Relaxed crystal structures

LaNi2Ga2 (I4/mmm), relaxed in r2SCAN:
{"group": "I4/mmm", "cell": {"a": 4.219, "c": 9.909}, "sites": [["La", "2a", 0, 0, 0], ["Ni", "4d", 0, 0.5, 0.25], ["Ga", "4e", 0, 0, 0.3604]]}

YNi2Ga2 (I4/mmm), relaxed in r2SCAN:
{"group": "I4/mmm", "cell": {"a": 4.018, "c": 9.995}, "sites": [["Y", "2a", 0, 0, 0], ["Ni", "4d", 0, 0.5, 0.25], ["Ga", "4e", 0, 0, 0.3726]]}

SrNi2Sn2 (I4/mmm), relaxed in r2SCAN:
{"group": "I4/mmm", "cell": {"a": 4.469, "c": 10.774}, "sites": [["Sr", "2a", 0, 0, 0], ["Ni", "4d", 0, 0.5, 0.25], ["Sn", "4e", 0, 0, 0.3572]]}

LaNi2Al2 (I4/mmm), relaxed in r2SCAN:
{"group": "I4/mmm", "cell": {"a": 4.266, "c": 9.891}, "sites": [["La", "2a", 0, 0, 0], ["Ni", "4d", 0, 0.5, 0.25], ["Al", "4e", 0, 0, 0.356]]}

LaNi2Zn2 (I4/mmm), relaxed in r2SCAN:
{"group": "I4/mmm", "cell": {"a": 4.321, "c": 9.203}, "sites": [["La", "2a", 0, 0, 0], ["Ni", "4d", 0, 0.5, 0.25], ["Zn", "4e", 0, 0, 0.3629]]}

LaNi2In2 (I4/mmm), relaxed in r2SCAN:
{"group": "I4/mmm", "cell": {"a": 4.569, "c": 10.057}, "sites": [["La", "2a", 0, 0, 0], ["Ni", "4d", 0, 0.5, 0.25], ["In", "4e", 0, 0, 0.3572]]}

LaNi2Ge2 (I4/mmm), no spin, relaxed in r2SCAN:
{"group": "I4/mmm", "cell": {"a": 4.181, "c": 9.914}, "sites": [["La", "2a", 0, 0, 0], ["Ni", "4d", 0, 0.5, 0.25], ["Ge", "4e", 0, 0, 0.3636]]}
